Relaxed structures from a DFT study of an O vacancy near the interface of amorphous HfO2 on amorphous InGaZnO4

They can include metastable forms and reference structures, such as a clean host or a free molecule. Learned potentials proposed many of the starting structures, and made any amorphous part.

A periodic cell (Ga20Hf40In20O159Zn20, charge +1, net moment 1 μB), relaxed in r2SCAN:
259
Lattice="11 0 0 0 11 0 0 0 26.3517" pbc="T T T"
O 7.791 0.971 0.185
In 1.755 9.285 0.178
O 6.172 8.504 0.267
O 5.197 0.035 0.379
O 4.404 5.725 0.441
Ga 0.84 4.356 0.711
O 3.468 8.255 0.651
Zn 5.165 1.999 0.892
In 9.585 2.128 0.895
O 10.277 5.55 0.864
O 0.251 7.899 1.126
Zn 6.885 7.298 1.633
O 7.182 5.323 1.736
In 4.821 9.539 1.802
In 1.865 1.048 1.922
O 0.635 2.809 1.937
In 9.847 9.519 1.871
O 0.906 10.215 1.874
O 3.554 2.218 2.017
O 1.799 5.349 2.011
Zn 7.355 0.802 2.133
In 3.659 6.539 2.238
O 8.711 7.568 2.222
Ga 8.986 5.474 2.266
O 9.291 0.555 2.509
Ga 0.702 6.8 2.542
O 6.18 2.263 2.567
O 9.141 3.558 2.689
O 5.345 7.72 2.816
Zn 2.995 3.753 2.948
O 3.367 10.56 2.883
Zn 6.239 4.135 3.055
O 2.078 7.834 3.125
O 6.159 10.648 3.168
Zn 4.548 1.147 3.512
O 4.515 4.873 3.488
O 10.416 5.933 3.591
Ga 1.835 9.645 3.581
In 0.133 3.841 3.767
O 10.335 9.213 3.934
O 1.235 0.626 4.063
Zn 8.363 2.57 4.248
O 7.671 5.995 4.498
In 10.24 0.257 4.604
O 1.994 3.985 4.594
In 9.105 7.599 4.551
In 5.759 7.225 4.811
Ga 6.912 10.369 4.808
O 6.786 3.356 5.041
O 3.648 6.794 4.99
O 7.31 8.641 5.064
O 8.226 0.707 5.198
O 3.826 1.774 5.231
O 10.196 2.663 5.193
O 2.177 9.477 5.42
In 3.662 4.784 5.595
Ga 7.282 4.893 5.933
In 2.113 0.669 6.039
Zn 5.429 2.193 6.085
O 5.99 0.11 6.23
Ga 3.012 8.015 6.159
O 5.656 5.649 6.351
O 9.946 7.516 6.482
O 0.033 10.732 6.494
O 4.785 8.475 6.702
Zn 0.398 8.804 6.825
Ga 10.665 3.078 6.96
Ga 7.756 0.968 7.097
O 0.105 4.789 7.437
O 8.372 4.907 7.41
O 1.831 7.468 7.433
Ga 4.92 10.165 7.423
O 1.043 1.943 7.572
O 3.285 4.495 7.614
Ga 9.792 6.117 7.619
O 6.489 2.246 7.684
O 3.193 10.773 7.689
O 9.215 2.175 7.752
Zn 5.574 7 7.773
O 8.51 10.569 8.014
Zn 1.76 5.635 8.133
In 10.435 0.407 8.437
O 7.232 7.273 8.708
In 7.814 3.473 8.932
O 0.623 9.56 8.851
O 5.809 10.437 8.979
Zn 2.044 2.293 9.156
Ga 2.416 10.027 9.236
Ga 4.217 4.538 9.293
O 4.523 6.451 9.281
In 7.59 9.205 9.259
Zn 5.507 1.382 9.438
O 10.294 6.7 9.351
O 3.957 2.674 9.559
O 6.111 4.482 10.027
O 3.67 8.923 9.992
O 2.411 5.412 10.129
Ga 10.925 8.365 10.098
O 2.166 0.483 10.279
O 7.179 1.965 10.273
O 10.093 0.945 10.404
O 9.047 3.982 10.578
In 6.349 6.603 10.572
Ga 3.168 7.16 10.556
O 9.291 9.055 10.618
Ga 9.651 5.708 10.787
O 1.354 2.761 10.946
O 1.421 7.923 11.094
O 6.499 8.791 11.092
Ga 4.921 9.833 11.132
O 5.073 0.655 11.301
In 8.306 0.64 11.355
Zn 0.651 0.624 11.549
In 3.403 1.834 11.574
Ga 1.716 4.412 11.643
O 8.199 6.438 11.635
Zn 6.745 3.333 11.705
O 0.013 5.222 11.921
O 4.56 6.759 11.898
O 3.513 3.919 12.135
In 9.856 3.23 12.434
In 8.586 8.449 12.56
O 0.308 9.974 12.577
O 4.22 9.405 12.8
O 7.923 2.166 12.887
Ga 4.469 5.23 12.89
Ga 1.069 8.344 12.975
O 8.112 10.511 13.046
O 10.785 1.571 13.203
O 6.193 4.529 13.157
O 2.671 1.025 13.343
O 10.403 7.496 13.362
O 2.022 6.707 13.464
Zn 5.512 8.232 13.487
O 1.204 3.929 13.597
Zn 7.768 5.793 13.699
O 7.218 7.624 13.849
Zn 10.253 10.732 13.94
O 9.395 4.602 13.986
Hf 0.232 5.731 14.12
Zn 3.28 10.325 14.165
Hf 1.436 2.131 14.456
Hf 7.433 0.985 14.63
O 4.258 5.519 14.722
O 1.851 8.864 14.762
O 5.664 2.268 15.072
Hf 2.991 7.134 15.276
O 4.712 8.214 15.329
Hf 5.679 4.247 15.393
O 8.977 10.9 15.41
O 0.676 0.328 15.536
O 8.443 2.376 15.722
O 7.346 5.222 15.677
O 6.096 10.848 15.732
O 1.652 5.655 15.844
O 2.885 2.622 15.851
O 0.11 2.81 15.937
O 10.202 6.037 15.904
O 3.367 10.727 16.076
Hf 9.187 4.29 16.183
Hf 4.518 1.278 16.515
Hf 10.014 1.177 16.581
Hf 1.305 9.745 16.71
Hf 5.823 9.063 16.769
O 7.506 8.086 16.933
O 10.795 8.282 17.141
O 2.394 7.861 17.152
O 5.386 4.297 17.337
Hf 0.59 6.428 17.434
Hf 1.757 3.368 17.466
O 10.878 4.361 17.648
O 5.076 7.423 17.919
O 10.455 10.624 17.854
O 5.834 1.483 18.045
O 8.304 4.644 17.96
Hf 6.73 6.125 18.14
Hf 9.031 8.782 18.14
O 9.323 2.015 18.307
O 3.455 2.296 18.271
O 2.241 10.276 18.36
O 5.087 9.933 18.54
O 2.107 5.156 18.559
O 7.948 10.428 18.595
O 1.014 1.995 18.659
Hf 3.526 8.51 18.997
Hf 5.197 3.236 19.14
O 8.104 7.205 19.192
Hf 9.808 3.827 19.291
O 10.585 6.135 19.323
Hf 9.63 0.468 19.644
Hf 6.28 0.265 19.744
Hf 2.528 0.862 19.674
O 5.821 5.312 19.699
O 1.651 7.786 19.704
O 9.964 8.898 20.005
O 6.817 2.517 20.163
O 4.531 1.283 20.384
Hf 1.38 5.774 20.364
O 8.617 4.824 20.54
O 0.465 0.192 20.624
O 2.943 9.924 20.635
O 0.414 4.045 20.72
O 4.238 7.61 20.663
O 9.629 2.26 20.782
O 4.135 3.845 20.783
Hf 9.256 6.74 20.892
O 8.08 0.199 20.952
Hf 0.791 9.136 21.041
O 2.241 2.006 21.394
O 5.955 9.928 21.452
Hf 4.67 5.729 21.574
Hf 7.558 3.54 21.708
O 0.151 7.043 21.766
Hf 0.348 2.27 21.86
O 7.883 7.848 21.866
O 2.531 5.937 21.999
Hf 4.166 9.214 22.233
Hf 4.1 2.35 22.296
O 6.512 5.199 22.276
Hf 7.88 9.796 22.387
O 10.011 9.588 22.607
O 2.041 8.697 22.659
O 3.968 0.226 22.821
O 6.152 2.458 22.875
O 8.962 5.661 22.872
O 5.089 7.371 23.08
O 4.143 4.308 23.208
O 8.689 2.914 23.284
Hf 1.499 6.949 23.436
O 0.543 0.835 23.467
O 0.393 3.427 23.507
Hf 7.235 6.707 23.526
O 8.46 0.128 24.087
O 7.199 8.772 24.126
O 3.24 2.149 24.289
Hf 9.676 4.436 24.367
Hf 10.366 10.457 24.4
O 6.074 0.356 24.475
O 4.002 9.259 24.507
Hf 7.262 2.04 24.555
O 0.067 6.06 24.656
O 2.969 6.392 24.709
Hf 4.069 0.248 24.826
O 5.894 5.852 24.901
O 0.466 8.683 24.94
Hf 1.192 2.089 24.992
Hf 3.984 4.367 25.165
O 8.436 6.319 25.268
Hf 4.591 7.418 25.32
O 5.572 3.075 25.69
O 8.238 3.554 25.663
Hf 7.145 10.089 25.678
O 10.739 3.345 25.894
Hf 10.066 7.263 25.934
O 10.783 0.812 25.956
O 2.229 3.745 25.978
O 2.352 0.366 26.058
O 9.139 9.309 26.143
Zn 6.857 4.819 26.242

A periodic cell (Ga20Hf40In20O159Zn20, charge +2), relaxed in r2SCAN:
259
Lattice="11 0 0 0 11 0 0 0 26.3517" pbc="T T T"
O 7.797 0.971 0.201
In 1.756 9.29 0.174
O 6.172 8.505 0.281
O 5.206 0.042 0.394
O 4.408 5.731 0.459
Ga 0.852 4.36 0.711
O 3.462 8.258 0.666
Zn 5.171 2.002 0.897
In 9.58 2.136 0.88
O 10.293 5.56 0.888
O 0.244 7.91 1.134
Zn 6.882 7.288 1.629
O 7.184 5.316 1.743
In 4.826 9.537 1.802
In 1.87 1.05 1.909
O 0.642 2.812 1.943
In 9.853 9.525 1.872
O 0.914 10.216 1.887
O 3.56 2.217 2.028
O 1.802 5.345 2.025
Zn 7.351 0.793 2.126
In 3.653 6.548 2.243
O 8.704 7.559 2.248
Ga 8.986 5.476 2.271
O 9.293 0.565 2.519
Ga 0.69 6.793 2.535
O 6.185 2.26 2.585
O 9.142 3.557 2.694
O 5.345 7.717 2.823
Zn 2.99 3.755 2.943
O 3.378 10.562 2.891
Zn 6.231 4.135 3.051
O 2.062 7.83 3.135
O 6.169 10.643 3.172
Zn 4.55 1.148 3.513
O 4.512 4.865 3.508
O 10.415 5.924 3.602
Ga 1.848 9.646 3.572
In 0.133 3.839 3.762
O 10.305 9.225 3.935
O 1.238 0.637 4.066
Zn 8.354 2.567 4.238
O 7.664 5.992 4.511
In 9.096 7.596 4.546
In 10.244 0.266 4.598
O 1.99 3.979 4.595
In 5.759 7.222 4.813
Ga 6.918 10.365 4.809
O 6.788 3.351 5.049
O 3.648 6.804 4.979
O 7.306 8.638 5.074
O 8.23 0.706 5.197
O 3.832 1.777 5.236
O 10.191 2.665 5.187
O 2.18 9.485 5.412
In 3.644 4.802 5.59
Ga 7.272 4.888 5.942
In 2.115 0.666 6.035
Zn 5.435 2.181 6.087
Ga 3.009 8.021 6.15
O 5.992 0.108 6.223
O 5.644 5.645 6.349
O 9.94 7.508 6.474
O 0.032 10.729 6.485
O 4.783 8.473 6.695
Zn 0.389 8.797 6.821
Ga 10.664 3.072 6.955
Ga 7.759 0.962 7.098
O 0.101 4.784 7.423
O 8.37 4.898 7.408
O 1.823 7.457 7.408
Ga 4.921 10.162 7.418
O 1.047 1.94 7.555
O 3.282 4.494 7.598
Ga 9.789 6.112 7.615
O 6.498 2.244 7.677
O 9.219 2.166 7.747
O 3.193 10.768 7.68
Zn 5.568 7 7.772
O 8.514 10.557 8
Zn 1.754 5.632 8.134
In 10.437 0.395 8.429
O 7.227 7.271 8.697
O 0.625 9.55 8.836
In 7.817 3.465 8.937
O 5.82 10.443 8.96
Zn 2.041 2.289 9.148
Ga 2.416 10.024 9.232
Ga 4.215 4.535 9.287
O 4.518 6.444 9.272
O 10.294 6.696 9.34
In 7.586 9.202 9.254
Zn 5.506 1.379 9.442
O 3.956 2.673 9.542
O 6.115 4.478 10.012
O 3.673 8.921 9.979
O 2.403 5.411 10.111
Ga 10.923 8.364 10.094
O 2.155 0.484 10.261
O 7.182 1.955 10.272
O 10.101 0.935 10.388
O 9.052 3.979 10.571
In 6.346 6.601 10.569
Ga 3.166 7.157 10.55
O 9.289 9.053 10.604
Ga 9.649 5.708 10.783
O 1.357 2.764 10.931
O 1.422 7.925 11.082
O 6.494 8.791 11.076
Ga 4.915 9.826 11.138
O 5.054 0.65 11.286
In 8.328 0.653 11.364
Zn 0.653 0.621 11.55
In 3.393 1.839 11.568
Ga 1.712 4.414 11.637
O 8.197 6.442 11.622
Zn 6.749 3.335 11.705
O 0.012 5.224 11.912
O 4.555 6.757 11.883
O 3.512 3.926 12.116
In 9.862 3.24 12.445
In 8.592 8.453 12.556
O 0.295 9.965 12.564
O 4.219 9.4 12.804
O 7.928 2.174 12.882
Ga 4.465 5.234 12.887
Ga 1.069 8.342 12.971
O 8.096 10.51 13.033
O 6.19 4.534 13.145
O 10.784 1.567 13.187
O 2.658 1.02 13.329
O 10.402 7.494 13.353
O 2.022 6.706 13.454
Zn 5.518 8.244 13.504
O 1.196 3.924 13.586
Zn 7.764 5.794 13.701
O 7.222 7.626 13.838
Zn 10.269 10.729 13.949
O 9.393 4.61 13.983
Hf 0.232 5.733 14.12
Zn 3.276 10.328 14.165
Hf 1.435 2.129 14.457
Hf 7.429 0.984 14.629
O 4.257 5.523 14.716
O 1.848 8.865 14.754
O 5.661 2.27 15.068
Hf 2.99 7.139 15.273
O 4.713 8.216 15.335
Hf 5.674 4.249 15.395
O 8.976 10.9 15.399
O 0.671 0.325 15.528
O 8.439 2.375 15.72
O 7.345 5.219 15.671
O 6.095 10.849 15.732
O 2.882 2.622 15.846
O 1.65 5.661 15.835
O 0.105 2.808 15.931
O 10.2 6.037 15.902
O 3.361 10.731 16.074
Hf 9.183 4.291 16.184
Hf 4.519 1.278 16.515
Hf 10.008 1.177 16.579
Hf 1.304 9.745 16.713
Hf 5.825 9.065 16.777
O 7.507 8.085 16.936
O 2.393 7.863 17.149
O 10.795 8.282 17.143
O 5.384 4.3 17.337
Hf 0.589 6.427 17.432
Hf 1.756 3.366 17.467
O 10.877 4.359 17.645
O 5.075 7.425 17.924
O 10.455 10.625 17.853
O 5.833 1.483 18.046
O 8.303 4.65 17.962
Hf 6.73 6.129 18.146
Hf 9.033 8.782 18.143
O 9.324 2.02 18.305
O 3.455 2.295 18.269
O 2.241 10.273 18.363
O 5.086 9.935 18.545
O 2.107 5.154 18.555
O 7.948 10.429 18.596
O 1.015 1.994 18.662
Hf 3.528 8.509 19
Hf 5.195 3.236 19.139
O 8.103 7.207 19.198
Hf 9.807 3.833 19.293
O 10.586 6.132 19.325
Hf 9.63 0.473 19.643
Hf 6.28 0.266 19.745
Hf 2.529 0.861 19.674
O 5.822 5.311 19.705
O 1.655 7.784 19.706
O 9.968 8.891 20.01
O 6.815 2.516 20.163
O 4.53 1.283 20.386
Hf 1.383 5.772 20.361
O 0.462 0.194 20.629
O 8.622 4.83 20.551
O 2.941 9.923 20.641
O 0.417 4.043 20.722
O 4.242 7.612 20.671
O 9.625 2.264 20.782
O 4.136 3.845 20.786
Hf 9.258 6.749 20.893
O 8.082 0.197 20.954
Hf 0.795 9.135 21.042
O 2.243 2.003 21.397
O 5.955 9.932 21.462
Hf 4.674 5.728 21.574
Hf 7.555 3.54 21.703
O 0.156 7.042 21.769
Hf 0.348 2.27 21.854
O 7.879 7.85 21.872
O 2.534 5.932 21.999
Hf 4.166 9.214 22.236
Hf 4.099 2.35 22.295
O 6.514 5.201 22.283
Hf 7.877 9.797 22.39
O 10.008 9.591 22.616
O 2.042 8.694 22.668
O 3.967 0.225 22.829
O 6.153 2.456 22.88
O 8.967 5.676 22.888
O 5.09 7.375 23.093
O 4.146 4.307 23.213
O 8.686 2.923 23.285
Hf 1.505 6.941 23.43
O 0.547 0.838 23.474
O 0.393 3.427 23.51
Hf 7.236 6.708 23.531
O 8.46 0.136 24.1
O 7.21 8.772 24.14
O 3.243 2.151 24.297
Hf 9.683 4.435 24.361
Hf 10.37 10.466 24.396
O 6.075 0.357 24.485
O 3.996 9.261 24.525
Hf 7.263 2.039 24.552
O 0.072 6.062 24.666
O 2.971 6.388 24.719
Hf 4.072 0.251 24.829
O 5.893 5.849 24.91
Hf 1.198 2.098 24.991
O 0.457 8.695 24.952
Hf 3.994 4.369 25.166
O 8.434 6.312 25.292
Hf 4.588 7.418 25.325
O 5.581 3.077 25.7
O 8.255 3.538 25.678
Hf 7.148 10.089 25.685
O 10.75 3.358 25.901
Hf 10.069 7.263 25.935
O 10.79 0.821 25.968
O 2.242 3.743 25.992
O 2.357 0.37 26.076
Zn 6.878 4.818 26.237
O 9.132 9.312 26.174

A periodic cell (Ga20Hf40In20O159Zn20), relaxed in r2SCAN:
259
Lattice="11 0 0 0 11 0 0 0 26.3517" pbc="T T T"
O 7.784 0.971 0.168
In 1.753 9.281 0.18
O 6.17 8.5 0.252
O 5.189 0.028 0.365
O 4.399 5.72 0.424
O 3.471 8.252 0.637
Ga 0.831 4.353 0.711
O 10.264 5.54 0.844
Zn 5.158 1.994 0.886
In 9.587 2.122 0.908
O 0.26 7.89 1.118
Zn 6.887 7.305 1.633
O 7.179 5.33 1.728
In 4.815 9.538 1.801
In 1.859 1.046 1.937
O 0.629 2.808 1.932
In 9.842 9.515 1.871
O 0.898 10.214 1.861
O 3.549 2.216 2.008
O 1.797 5.352 1.999
Zn 7.357 0.808 2.137
In 3.664 6.53 2.233
O 8.72 7.571 2.184
Ga 8.984 5.474 2.262
O 9.287 0.547 2.5
O 6.177 2.267 2.547
Ga 0.711 6.805 2.547
O 9.14 3.561 2.685
O 5.344 7.722 2.808
O 3.356 10.555 2.876
Zn 3.001 3.746 2.957
Zn 6.246 4.134 3.057
O 2.092 7.837 3.118
O 6.145 10.655 3.165
Zn 4.547 1.142 3.512
O 4.519 4.879 3.47
O 10.416 5.943 3.583
Ga 1.822 9.641 3.588
In 0.133 3.846 3.773
O 10.362 9.201 3.93
O 1.231 0.615 4.061
Zn 8.371 2.574 4.256
O 7.68 5.999 4.483
In 10.237 0.249 4.61
O 1.999 3.989 4.595
In 9.116 7.601 4.558
In 5.76 7.228 4.808
Ga 6.906 10.374 4.805
O 6.785 3.361 5.033
O 3.648 6.784 4.999
O 7.316 8.645 5.05
O 8.223 0.71 5.198
O 3.821 1.768 5.226
O 10.201 2.661 5.198
O 2.174 9.469 5.428
In 3.681 4.769 5.601
Ga 7.294 4.898 5.923
In 2.111 0.672 6.044
Zn 5.424 2.205 6.081
O 5.99 0.111 6.237
Ga 3.016 8.009 6.166
O 5.669 5.654 6.352
O 9.952 7.526 6.492
O 0.035 10.737 6.502
O 4.789 8.476 6.707
Zn 0.407 8.811 6.83
Ga 10.667 3.084 6.964
Ga 7.755 0.974 7.095
O 0.109 4.795 7.447
O 8.374 4.917 7.41
Ga 4.92 10.168 7.428
O 1.84 7.477 7.455
O 1.04 1.946 7.588
O 3.289 4.497 7.628
Ga 9.795 6.122 7.624
O 6.482 2.249 7.688
O 3.194 10.777 7.698
O 9.213 2.183 7.757
Zn 5.583 7.001 7.773
O 8.509 10.58 8.024
Zn 1.767 5.638 8.131
In 10.434 0.42 8.446
O 7.238 7.276 8.717
In 7.811 3.483 8.927
O 0.622 9.57 8.866
O 5.801 10.431 8.995
Zn 2.049 2.297 9.165
Ga 2.418 10.031 9.239
Ga 4.22 4.541 9.299
O 4.528 6.459 9.289
In 7.595 9.209 9.265
Zn 5.509 1.385 9.433
O 10.297 6.703 9.36
O 3.958 2.675 9.575
O 6.108 4.487 10.043
O 3.669 8.925 10.003
O 2.421 5.411 10.146
Ga 10.929 8.366 10.103
O 2.177 0.482 10.297
O 7.177 1.977 10.275
O 10.084 0.956 10.423
O 9.046 3.986 10.581
In 6.353 6.605 10.573
Ga 3.172 7.162 10.56
O 9.296 9.054 10.633
Ga 9.655 5.708 10.791
O 1.353 2.758 10.961
O 1.423 7.92 11.105
O 6.506 8.79 11.108
Ga 4.928 9.839 11.127
In 8.281 0.625 11.345
O 5.094 0.659 11.316
Zn 0.649 0.626 11.548
In 3.414 1.828 11.58
O 8.202 6.433 11.647
Zn 6.74 3.331 11.706
Ga 1.722 4.41 11.65
O 0.016 5.219 11.929
O 4.566 6.761 11.912
O 3.516 3.911 12.153
In 9.852 3.217 12.421
In 8.582 8.445 12.564
O 0.325 9.982 12.59
O 4.223 9.409 12.799
O 7.918 2.158 12.891
Ga 4.473 5.227 12.893
Ga 1.072 8.346 12.978
O 8.128 10.511 13.061
O 10.788 1.575 13.219
O 6.196 4.523 13.168
O 2.686 1.028 13.358
O 10.407 7.498 13.372
O 2.023 6.707 13.474
Zn 5.51 8.221 13.472
O 1.216 3.934 13.607
Zn 7.774 5.79 13.694
O 7.217 7.621 13.858
Zn 10.238 10.735 13.93
O 9.399 4.593 13.987
Hf 0.233 5.728 14.119
Zn 3.286 10.323 14.165
Hf 1.439 2.133 14.453
Hf 7.439 0.984 14.631
O 4.26 5.515 14.728
O 1.855 8.863 14.769
O 5.668 2.266 15.075
Hf 2.992 7.129 15.28
O 4.711 8.211 15.324
Hf 5.684 4.245 15.39
O 8.982 10.9 15.42
O 0.685 0.331 15.546
O 8.449 2.375 15.725
O 7.349 5.223 15.681
O 6.1 10.847 15.732
O 2.89 2.621 15.856
O 0.117 2.813 15.941
O 1.655 5.649 15.852
O 10.204 6.037 15.905
O 3.377 10.722 16.079
Hf 9.191 4.29 16.18
Hf 4.519 1.279 16.516
Hf 10.023 1.177 16.582
Hf 1.305 9.744 16.707
Hf 5.819 9.063 16.762
O 7.505 8.089 16.928
O 10.795 8.283 17.139
O 2.395 7.858 17.156
O 5.388 4.295 17.336
Hf 0.59 6.429 17.437
Hf 1.759 3.371 17.465
O 10.879 4.361 17.65
O 5.075 7.421 17.914
O 10.454 10.622 17.856
O 5.834 1.483 18.045
O 8.305 4.641 17.957
Hf 6.728 6.123 18.134
Hf 9.03 8.783 18.136
O 9.323 2.012 18.308
O 3.456 2.297 18.274
O 2.241 10.277 18.356
O 5.088 9.931 18.538
O 2.107 5.158 18.562
O 7.946 10.428 18.593
O 1.014 1.993 18.652
Hf 3.524 8.511 18.995
Hf 5.199 3.237 19.142
O 8.102 7.204 19.186
Hf 9.806 3.823 19.29
O 10.582 6.138 19.32
Hf 9.63 0.465 19.644
Hf 6.278 0.263 19.743
Hf 2.527 0.862 19.673
O 5.817 5.314 19.694
O 1.646 7.788 19.701
O 9.96 8.902 20
O 6.818 2.52 20.164
O 4.532 1.283 20.381
Hf 1.377 5.777 20.366
O 8.61 4.821 20.528
O 0.466 0.191 20.618
O 2.944 9.926 20.63
O 0.41 4.048 20.716
O 4.233 7.608 20.656
O 9.63 2.258 20.782
O 4.132 3.844 20.78
O 8.077 0.2 20.949
Hf 9.252 6.733 20.887
Hf 0.784 9.137 21.041
O 2.239 2.007 21.39
O 5.955 9.925 21.445
Hf 4.664 5.73 21.574
Hf 7.561 3.541 21.714
O 0.146 7.042 21.762
Hf 0.347 2.271 21.864
O 7.886 7.845 21.86
O 2.526 5.941 21.998
Hf 4.164 9.215 22.23
Hf 4.099 2.35 22.296
O 6.506 5.197 22.269
Hf 7.882 9.794 22.384
O 10.014 9.586 22.596
O 2.038 8.7 22.651
O 3.966 0.226 22.813
O 6.151 2.46 22.87
O 8.954 5.644 22.858
O 5.086 7.366 23.068
O 4.138 4.309 23.203
O 8.691 2.906 23.285
Hf 1.491 6.955 23.443
O 0.537 0.833 23.46
O 0.392 3.429 23.503
Hf 7.234 6.705 23.521
O 8.459 0.119 24.073
O 7.188 8.771 24.112
O 3.237 2.148 24.28
Hf 9.668 4.439 24.374
Hf 10.362 10.448 24.402
O 6.072 0.354 24.463
O 4.005 9.257 24.491
Hf 7.259 2.04 24.559
O 0.059 6.06 24.649
O 2.965 6.395 24.7
Hf 4.064 0.245 24.822
O 5.894 5.854 24.891
O 0.47 8.673 24.929
Hf 1.186 2.08 24.992
Hf 3.973 4.364 25.162
O 8.436 6.323 25.247
Hf 4.592 7.418 25.316
O 5.561 3.071 25.679
O 8.22 3.567 25.651
Hf 7.14 10.088 25.67
O 10.775 0.804 25.944
O 10.729 3.334 25.888
Hf 10.061 7.264 25.937
O 2.344 0.364 26.039
O 2.216 3.745 25.966
O 9.142 9.306 26.113
Zn 6.837 4.818 26.247
